Relaxed structures from a DFT study of one Sr atom on free-standing graphene with a 21.8° tilt boundary of pentagons and heptagons

They can include metastable forms and reference structures, such as a clean host or a free molecule. Learned potentials proposed many of the starting structures, and made any amorphous part.

A slab (C96Sr), relaxed in r2SCAN+rVV10:
97
Lattice="13.051 0 0 0 19.346 0 0 0 14" pbc="T T F"
C 11.609 0.724 5.928
C 11.609 18.622 5.93
C 1.513 0 6.005
C 9.404 0 6.017
C 10.251 1.106 5.996
C 0.952 1.395 6.033
C 12.604 1.725 5.985
C 12.604 17.621 5.988
C 0.951 17.951 6.036
C 10.251 18.24 5.999
C 2.898 0 6.064
C 8.013 0 6.086
C 5.09 0.725 6.111
C 3.747 1.109 6.087
C 7.469 1.382 6.118
C 6.076 1.713 6.133
C 3.258 2.386 6.107
C 9.772 2.381 6.067
C 1.853 2.536 6.095
C 8.362 2.519 6.118
C 12.129 3.093 6.071
C 4.213 3.419 6.15
C 10.731 3.416 6.093
C 1.388 3.875 6.129
C 0 4.168 6.128
C 0 15.179 6.133
C 1.388 15.471 6.135
C 10.731 15.931 6.098
C 12.129 16.253 6.076
C 1.853 16.811 6.1
C 8.362 16.827 6.122
C 3.258 16.96 6.112
C 9.772 16.966 6.071
C 6.076 17.634 6.136
C 7.469 17.965 6.12
C 3.747 18.237 6.091
C 5.09 18.622 6.113
C 5.605 3.087 6.154
C 7.907 3.868 6.164
C 6.523 4.163 6.181
C 3.741 4.744 6.184
C 10.264 4.74 6.161
C 2.324 4.946 6.178
C 8.843 4.939 6.185
C 6.06 5.517 6.215
C 12.586 5.517 6.18
C 4.678 5.812 6.22
C 11.202 5.809 6.193
C 1.848 6.269 6.221
C 8.372 6.265 6.231
C 0.454 6.595 6.222
C 6.978 6.593 6.243
C 10.744 7.156 6.239
C 10.744 12.19 6.243
C 0.454 12.752 6.227
C 6.978 12.753 6.247
C 1.848 13.078 6.227
C 8.372 13.082 6.236
C 4.678 13.534 6.225
C 11.202 13.537 6.198
C 6.06 13.83 6.22
C 12.586 13.829 6.186
C 2.324 14.4 6.184
C 8.843 14.407 6.19
C 3.741 14.602 6.19
C 10.264 14.606 6.166
C 6.523 15.183 6.186
C 7.907 15.478 6.169
C 4.213 15.928 6.156
C 5.605 16.259 6.159
C 4.219 7.159 6.254
C 2.805 7.301 6.262
C 9.329 7.299 6.259
C 6.505 7.964 6.272
C 13.031 7.964 6.256
C 5.113 8.29 6.273
C 11.638 8.289 6.256
C 2.319 8.571 6.301
C 8.845 8.569 6.299
C 0.967 8.956 6.291
C 7.492 8.956 6.299
C 3.172 9.673 6.311
C 4.558 9.673 6.291
C 9.698 9.673 6.303
C 11.083 9.673 6.277
C 0.967 10.39 6.292
C 7.492 10.39 6.3
C 2.319 10.776 6.303
C 8.845 10.777 6.302
C 5.113 11.056 6.275
C 11.638 11.058 6.259
C 6.505 11.382 6.275
C 13.031 11.383 6.259
C 2.805 12.045 6.267
C 9.329 12.048 6.263
C 4.219 12.188 6.258
Sr 12.893 0.003 8.072

A slab (C96Sr), relaxed in r2SCAN+rVV10:
97
Lattice="13.051 0 0 0 19.346 0 0 0 14" pbc="T T F"
C 10.257 18.243 5.793
C 11.626 18.635 5.886
C 9.411 -0.001 6.033
C 9.772 16.966 6.056
C 12.614 17.632 6.144
C 8.011 0 6.218
C 11.622 0.705 6.176
C 10.265 1.09 6.23
C 8.365 16.83 6.244
C 1.505 0.006 6.286
C 2.887 0.003 6.278
C 5.087 0.727 6.32
C 3.742 1.11 6.312
C 0.95 1.391 6.349
C 10.728 15.937 6.255
C 12.136 16.266 6.269
C 6.069 17.636 6.329
C 0.945 17.966 6.294
C 7.463 17.968 6.256
C 3.739 18.241 6.294
C 5.084 18.622 6.303
C 7.473 1.371 6.377
C 6.074 1.706 6.404
C 12.617 1.71 6.355
C 3.256 2.382 6.409
C 9.78 2.365 6.435
C 1.846 2.525 6.432
C 10.262 14.615 6.444
C -0.001 15.187 6.435
C 1.383 15.48 6.444
C 7.909 15.482 6.401
C 4.207 15.935 6.434
C 5.601 16.262 6.403
C 1.842 16.825 6.377
C 3.251 16.968 6.368
C 8.371 2.509 6.46
C 5.606 3.08 6.494
C 12.136 3.069 6.496
C 4.212 3.411 6.503
C 10.735 3.394 6.536
C 1.385 3.866 6.542
C 12.584 13.836 6.541
C 2.32 14.408 6.529
C 8.843 14.411 6.471
C 3.737 14.608 6.521
C 6.522 15.188 6.461
C 7.911 3.857 6.571
C 0 4.152 6.579
C 6.525 4.154 6.579
C 3.74 4.737 6.601
C 10.266 4.723 6.641
C 2.322 4.938 6.615
C 0.45 12.759 6.633
C 6.978 12.758 6.624
C 1.846 13.084 6.622
C 8.372 13.086 6.598
C 4.675 13.54 6.586
C 11.199 13.546 6.556
C 6.06 13.836 6.557
C 8.847 4.927 6.65
C 6.061 5.508 6.657
C 12.585 5.506 6.668
C 4.677 5.804 6.667
C 11.201 5.797 6.694
C 1.848 6.261 6.703
C 8.374 6.257 6.724
C 0.451 6.585 6.719
C 6.98 6.585 6.722
C 4.217 7.153 6.731
C 5.111 11.059 6.715
C 11.635 11.062 6.715
C 6.505 11.385 6.705
C 13.029 11.387 6.712
C 2.802 12.051 6.7
C 9.328 12.053 6.684
C 4.217 12.193 6.67
C 10.742 12.198 6.658
C 10.743 7.147 6.752
C 2.803 7.296 6.76
C 9.329 7.293 6.78
C 6.505 7.96 6.761
C 13.029 7.959 6.764
C 5.112 8.287 6.753
C 11.637 8.284 6.764
C 2.316 8.569 6.821
C 8.844 8.567 6.828
C 0.965 8.954 6.806
C 7.492 8.954 6.805
C 3.169 9.675 6.816
C 4.556 9.674 6.77
C 9.696 9.675 6.818
C 11.082 9.674 6.775
C 0.964 10.393 6.784
C 7.491 10.394 6.777
C 2.316 10.78 6.789
C 8.844 10.781 6.782
Sr 10.784 18.365 8.207

A slab (C96Sr, net moment 1.2 μB), relaxed in r2SCAN+rVV10:
97
Lattice="13.051 0 0 0 19.346 0 0 0 14" pbc="T T F"
C 9.327 12.046 5.846
C 10.741 12.188 5.845
C 0.453 12.75 5.847
C 8.37 13.081 5.846
C 11.197 13.535 5.834
C 12.582 13.826 5.832
C 2.326 14.401 5.848
C 8.841 14.407 5.844
C 10.26 14.607 5.833
C 13.047 15.179 5.802
C 1.388 15.475 5.815
C 10.726 15.934 5.83
C 12.123 16.264 5.789
C 1.85 16.829 5.81
C 12.598 17.645 5.79
C 0.949 17.973 5.807
C 1.503 0.013 5.865
C 2.89 0.006 5.888
C 8.022 0.002 5.91
C 9.411 0.003 5.925
C 5.092 0.723 5.905
C 11.616 0.726 5.912
C 3.742 1.109 5.901
C 10.265 1.106 5.932
C 0.947 1.394 5.876
C 7.472 1.385 5.911
C 6.078 1.713 5.905
C 12.603 1.717 5.891
C 3.255 2.382 5.893
C 9.779 2.38 5.925
C 1.842 2.524 5.885
C 8.366 2.519 5.916
C 5.605 3.085 5.901
C 12.131 3.086 5.897
C 4.21 3.413 5.894
C 10.735 3.412 5.909
C 1.381 3.871 5.887
C 7.907 3.868 5.906
C 6.523 4.161 5.9
C 13.049 4.162 5.89
C 3.739 4.74 5.888
C 10.264 4.738 5.9
C 2.318 4.94 5.886
C 8.843 4.938 5.9
C 6.059 5.515 5.893
C 12.584 5.516 5.888
C 4.675 5.808 5.888
C 11.2 5.808 5.891
C 1.845 6.265 5.884
C 8.37 6.264 5.892
C 0.451 6.591 5.882
C 6.976 6.591 5.889
C 4.216 7.156 5.881
C 10.742 7.156 5.884
C 2.802 7.298 5.881
C 9.327 7.298 5.885
C 6.503 7.963 5.879
C 13.028 7.963 5.876
C 5.109 8.288 5.876
C 11.635 8.288 5.875
C 2.317 8.569 5.873
C 8.842 8.569 5.873
C 0.964 8.954 5.87
C 7.489 8.954 5.872
C 3.169 9.671 5.867
C 4.556 9.672 5.868
C 9.694 9.672 5.861
C 11.081 9.673 5.863
C 0.965 10.389 5.862
C 7.49 10.39 5.859
C 2.317 10.775 5.862
C 8.841 10.776 5.853
C 5.111 11.055 5.862
C 11.635 11.055 5.854
C 6.503 11.381 5.857
C 13.029 11.38 5.855
C 2.805 12.044 5.858
C 4.219 12.188 5.859
C 6.977 12.753 5.852
C 1.848 13.078 5.852
C 4.679 13.535 5.858
C 6.061 13.83 5.857
C 3.744 14.606 5.855
C 6.524 15.185 5.861
C 7.906 15.48 5.856
C 4.216 15.932 5.862
C 5.607 16.263 5.87
C 8.361 16.828 5.869
C 3.262 16.97 5.858
C 9.772 16.972 5.862
C 6.078 17.637 5.885
C 7.469 17.965 5.888
C 3.745 18.245 5.883
C 10.259 18.244 5.9
C 5.092 18.629 5.897
C 11.613 18.634 5.889
Sr 0.409 16.722 8.211
